Relaxed structures: Pa-3 MgSe2(100) on Pnma BiCuS2(001)

3 cells of MgSe2(100) on 5 of BiCuS2(001), with [010] along [100]; the film is strained by +0.7% and −4.1% in the plane and +1.3% along its normal. The learned potential PET-MAD placed the film on the substrate, for up to three pairs of terminations. DFT then relaxed up to 6 Å on each side of the interface, with the rest of the substrate held and the rest of the film rigid, and the same atoms of each slab alone.

The interface (40 Bi, 40 Cu, 36 Mg, 80 S and 72 Se atoms), relaxed in r2SCAN+rVV10:
268
Lattice="0 6.1787 0 -19.4587 0 0 0 0 60.48" pbc="T T F"
S -16.54 5.334 6.878
S -12.649 5.334 6.878
S -8.757 5.334 6.878
S -4.865 5.334 6.878
S -0.973 5.334 6.878
Cu -16.538 1.258 7.573
Cu -12.646 1.258 7.573
Cu -8.754 1.258 7.573
Cu -4.863 1.258 7.573
Cu -0.971 1.258 7.573
S -18.483 2.244 8.054
S -14.591 2.244 8.054
S -10.7 2.244 8.054
S -6.808 2.244 8.054
S -2.916 2.244 8.054
Bi -18.487 4.765 8.576
Bi -14.595 4.765 8.576
Bi -10.703 4.765 8.576
Bi -6.811 4.765 8.576
Bi -2.92 4.765 8.576
Bi -16.543 1.469 10.554
Bi -12.652 1.469 10.554
Bi -8.76 1.469 10.554
Bi -4.868 1.469 10.554
Bi -0.976 1.469 10.554
S -16.54 3.982 11.031
S -12.649 3.982 11.031
S -8.757 3.982 11.031
S -4.865 3.982 11.031
S -0.973 3.982 11.031
Cu -18.486 4.657 12.092
Cu -14.594 4.657 12.092
Cu -10.702 4.657 12.092
Cu -6.811 4.657 12.092
Cu -2.919 4.657 12.092
S -18.486 0.754 12.207
S -14.594 0.754 12.207
S -10.702 0.754 12.207
S -6.811 0.754 12.207
S -2.919 0.754 12.207
S -18.486 3.844 14.223
S -14.594 3.844 14.223
S -10.702 3.844 14.223
S -6.811 3.844 14.223
S -2.919 3.844 14.223
Cu -18.486 1.568 14.338
Cu -14.594 1.568 14.338
Cu -10.702 1.568 14.338
Cu -6.811 1.568 14.338
Cu -2.919 1.568 14.338
S -16.54 0.854 15.389
S -12.648 0.854 15.389
S -8.756 0.854 15.389
S -4.865 0.854 15.389
S -0.973 0.854 15.389
Bi -16.54 4.52 15.921
Bi -12.648 4.52 15.921
Bi -8.756 4.52 15.921
Bi -4.865 4.52 15.921
Bi -0.973 4.52 15.921
Bi -18.486 1.659 17.701
Bi -14.594 1.659 17.701
Bi -10.702 1.659 17.701
Bi -6.811 1.659 17.701
Bi -2.919 1.659 17.701
S -18.486 5.324 18.233
S -14.594 5.324 18.233
S -10.702 5.324 18.233
S -6.811 5.324 18.233
S -2.919 5.324 18.233
Cu -16.54 4.611 19.284
Cu -12.648 4.611 19.284
Cu -8.756 4.611 19.284
Cu -4.865 4.611 19.284
Cu -0.973 4.611 19.284
S -16.54 2.335 19.399
S -12.648 2.335 19.399
S -8.756 2.335 19.399
S -4.865 2.335 19.399
S -0.973 2.335 19.399
S -16.54 5.424 21.416
S -12.648 5.424 21.416
S -8.756 5.424 21.416
S -4.865 5.424 21.416
S -0.973 5.424 21.416
Cu -16.54 1.521 21.53
Cu -12.648 1.521 21.53
Cu -8.756 1.521 21.53
Cu -4.865 1.521 21.53
Cu -0.973 1.521 21.53
S -18.486 2.235 22.581
S -14.594 2.235 22.581
S -10.702 2.235 22.581
S -6.811 2.235 22.581
S -2.919 2.235 22.581
Bi -18.486 4.748 23.113
Bi -14.594 4.748 23.113
Bi -10.702 4.748 23.113
Bi -6.811 4.748 23.113
Bi -2.919 4.748 23.113
Bi -16.54 1.431 24.893
Bi -12.648 1.431 24.893
Bi -8.756 1.431 24.893
Bi -4.865 1.431 24.893
Bi -0.973 1.431 24.893
S -16.54 3.944 25.425
S -12.648 3.944 25.425
S -8.756 3.944 25.425
S -4.865 3.944 25.425
S -0.973 3.944 25.425
Cu -18.486 4.657 26.476
Cu -14.594 4.657 26.476
Cu -10.702 4.657 26.476
Cu -6.811 4.657 26.476
Cu -2.919 4.657 26.476
S -18.486 0.754 26.591
S -14.594 0.754 26.591
S -10.702 0.754 26.591
S -6.811 0.754 26.591
S -2.919 0.754 26.591
S -18.486 3.844 28.608
S -14.594 3.844 28.608
S -10.702 3.844 28.608
S -6.811 3.844 28.608
S -2.919 3.844 28.608
Cu -18.486 1.568 28.723
Cu -14.594 1.568 28.723
Cu -10.702 1.568 28.723
Cu -6.811 1.568 28.723
Cu -2.919 1.568 28.723
S -16.541 0.861 29.736
S -8.751 0.845 29.797
S -4.873 0.849 29.79
S -12.657 0.869 29.785
S -0.966 0.863 29.76
Bi -16.543 4.523 30.265
Bi -12.659 4.538 30.323
Bi -8.768 4.494 30.277
Bi -4.858 4.503 30.284
Bi -0.97 4.54 30.316
Bi -18.484 1.673 32.056
Bi -14.63 1.689 32.09
Bi -10.716 1.675 32.099
Bi -2.916 1.756 32.071
Bi -6.815 1.397 32.213
S -18.415 5.313 32.545
S -14.672 5.33 32.546
S -10.751 5.315 32.599
S -2.851 5.396 32.567
S -6.776 5.051 32.766
Cu -8.869 4.286 33.536
Cu -16.549 4.394 33.6
Cu -4.689 4.38 33.625
Cu -12.744 4.77 33.593
S -0.944 2.555 33.733
Cu -0.913 4.864 33.674
S -8.804 2.02 33.834
S -16.593 2.085 33.816
S -4.815 2.099 33.821
S -12.708 2.505 33.758
Se -0.057 6.079 35.691
Se -3.372 4.49 35.786
Se -12.721 6.039 35.812
Se -6.552 0.053 35.911
Se -16.098 4.596 35.952
Se -9.504 4.577 35.967
Mg -16.947 0.813 36.359
Mg -0.79 3.683 36.464
Mg -4.081 0.712 36.588
Mg -13.561 3.717 36.576
Mg -10.326 0.719 36.718
Mg -7.143 3.885 36.881
Se -14.293 1.266 37.001
Se -1.459 1.244 37.109
Se -17.622 3.184 37.128
Se -11.025 3.16 37.166
Se -4.649 3.167 37.296
Se -7.848 1.4 37.367
Se -17.639 0.076 39
Se -1.416 4.408 39.038
Se -11.158 0.057 39.144
Se -4.666 0.065 39.135
Se -14.393 4.398 39.054
Se -7.933 4.47 39.275
Mg -13.735 0.691 39.73
Mg -0.717 0.678 39.742
Mg -16.964 3.802 39.761
Mg -10.497 3.769 39.814
Mg -3.935 3.804 39.824
Mg -7.196 0.737 39.868
Se -16.256 1.348 40.451
Se -3.236 1.351 40.517
Se -13.021 3.11 40.5
Se -0.03 3.123 40.475
Se -9.769 1.365 40.55
Se -6.474 3.152 40.585
Se -13.001 0.046 42.371
Se -6.514 0.046 42.371
Se -0.028 0.046 42.371
Se -16.253 4.447 42.365
Se -9.766 4.447 42.365
Se -3.28 4.447 42.365
Mg -16.945 0.705 43.072
Mg -10.459 0.705 43.072
Mg -3.973 0.705 43.072
Mg -13.705 3.792 43.072
Mg -7.219 3.792 43.072
Mg -0.733 3.792 43.072
Se -14.401 1.359 43.771
Se -7.915 1.359 43.771
Se -1.429 1.359 43.771
Se -17.643 3.137 43.773
Se -11.156 3.137 43.773
Se -4.67 3.137 43.773
Se -17.641 0.047 45.631
Se -11.155 0.047 45.631
Se -4.668 0.047 45.631
Se -14.403 4.449 45.632
Se -7.917 4.449 45.632
Se -1.43 4.449 45.632
Mg -13.702 0.703 46.332
Mg -7.215 0.703 46.332
Mg -0.729 0.703 46.332
Mg -16.944 3.791 46.331
Mg -10.458 3.791 46.331
Mg -3.971 3.791 46.331
Se -16.25 1.357 47.037
Se -9.764 1.357 47.037
Se -3.278 1.357 47.037
Se -13.004 3.137 47.034
Se -6.518 3.137 47.034
Se -0.031 3.137 47.034
Se -13.001 0.046 48.898
Se -6.514 0.046 48.898
Se -0.028 0.046 48.898
Se -16.253 4.447 48.892
Se -9.766 4.447 48.892
Se -3.28 4.447 48.892
Mg -16.967 0.671 49.644
Mg -10.481 0.671 49.644
Mg -3.994 0.671 49.644
Mg -13.728 3.823 49.64
Mg -7.242 3.823 49.64
Mg -0.756 3.823 49.64
Se -14.425 1.371 50.248
Se -7.939 1.371 50.248
Se -1.453 1.371 50.248
Se -17.67 3.119 50.245
Se -11.184 3.119 50.245
Se -4.697 3.119 50.245
Se -17.574 0.046 52.27
Se -11.088 0.046 52.27
Se -4.602 0.046 52.27
Se -14.331 4.441 52.268
Se -7.845 4.441 52.268
Se -1.359 4.441 52.268
Mg -13.696 0.815 52.701
Mg -7.21 0.815 52.701
Mg -0.724 0.815 52.701
Mg -16.939 3.674 52.697
Mg -10.452 3.674 52.697
Mg -3.966 3.674 52.697
Se -16.143 1.358 53.658
Se -9.657 1.358 53.658
Se -3.171 1.358 53.658
Se -19.383 3.13 53.656
Se -12.896 3.13 53.656
Se -6.41 3.13 53.656

The strained slab of Pa-3 MgSe2(100) alone (36 Mg and 72 Se atoms), relaxed in r2SCAN+rVV10:
108
Lattice="0 6.1787 0 -19.4587 0 0 0 0 32" pbc="T T F"
Se -19.359 0.043 7.061
Se -12.873 0.04 7.06
Se -6.387 0.041 7.062
Se -9.633 4.448 7.059
Se -3.148 4.447 7.059
Se -16.118 4.45 7.058
Mg -16.915 0.586 8.021
Mg -10.429 0.584 8.021
Mg -3.943 0.583 8.021
Mg -13.673 3.905 8.018
Mg -7.187 3.905 8.018
Mg -0.7 3.906 8.017
Se -14.309 1.353 8.445
Se -7.823 1.354 8.447
Se -1.337 1.355 8.446
Se -17.552 3.137 8.442
Se -11.066 3.134 8.443
Se -4.581 3.132 8.444
Se -17.645 0.036 10.47
Se -11.16 0.035 10.471
Se -4.673 0.034 10.471
Se -14.405 4.457 10.467
Se -7.918 4.456 10.468
Se -1.432 4.457 10.467
Mg -13.708 0.736 11.068
Mg -7.221 0.735 11.068
Mg -0.735 0.736 11.068
Mg -16.953 3.759 11.064
Mg -10.466 3.758 11.064
Mg -3.979 3.757 11.065
Se -16.228 1.36 11.834
Se -9.742 1.359 11.835
Se -3.255 1.357 11.834
Se -12.986 3.137 11.832
Se -6.499 3.136 11.832
Se -0.013 3.137 11.832
Se -13.001 0.046 13.656
Se -6.515 0.046 13.656
Se -0.029 0.046 13.656
Se -16.253 4.446 13.65
Se -9.767 4.446 13.65
Se -3.281 4.446 13.65
Mg -16.946 0.705 14.357
Mg -10.46 0.705 14.357
Mg -3.973 0.705 14.357
Mg -13.706 3.791 14.357
Mg -7.22 3.791 14.357
Mg -0.734 3.791 14.357
Se -14.402 1.359 15.056
Se -7.916 1.359 15.056
Se -1.429 1.359 15.056
Se -17.643 3.137 15.058
Se -11.157 3.137 15.058
Se -4.671 3.137 15.058
Se -17.642 0.047 16.916
Se -11.155 0.047 16.916
Se -4.669 0.047 16.916
Se -14.403 4.448 16.917
Se -7.917 4.448 16.917
Se -1.431 4.448 16.917
Mg -13.702 0.702 17.616
Mg -7.216 0.702 17.616
Mg -0.73 0.702 17.616
Mg -16.945 3.79 17.616
Mg -10.458 3.79 17.616
Mg -3.972 3.79 17.616
Se -16.251 1.357 18.322
Se -9.765 1.357 18.322
Se -3.278 1.357 18.322
Se -13.004 3.136 18.319
Se -6.518 3.136 18.319
Se -0.032 3.136 18.319
Se -13.001 0.046 20.183
Se -6.515 0.046 20.183
Se -0.029 0.046 20.183
Se -16.253 4.446 20.177
Se -9.767 4.446 20.177
Se -3.281 4.446 20.177
Mg -16.968 0.671 20.929
Mg -10.481 0.671 20.929
Mg -3.995 0.671 20.929
Mg -13.729 3.823 20.925
Mg -7.242 3.823 20.925
Mg -0.756 3.823 20.925
Se -14.426 1.371 21.533
Se -7.94 1.371 21.533
Se -1.453 1.371 21.533
Se -17.67 3.118 21.53
Se -11.184 3.118 21.53
Se -4.698 3.118 21.53
Se -17.575 0.045 23.554
Se -11.089 0.045 23.554
Se -4.602 0.045 23.554
Se -14.332 4.44 23.552
Se -7.845 4.44 23.552
Se -1.359 4.44 23.552
Mg -13.697 0.814 23.986
Mg -7.21 0.814 23.986
Mg -0.724 0.814 23.986
Mg -16.939 3.674 23.982
Mg -10.453 3.674 23.982
Mg -3.967 3.674 23.982
Se -16.144 1.358 24.942
Se -9.658 1.358 24.942
Se -3.171 1.358 24.942
Se -19.383 3.13 24.941
Se -12.897 3.13 24.941
Se -6.411 3.13 24.941
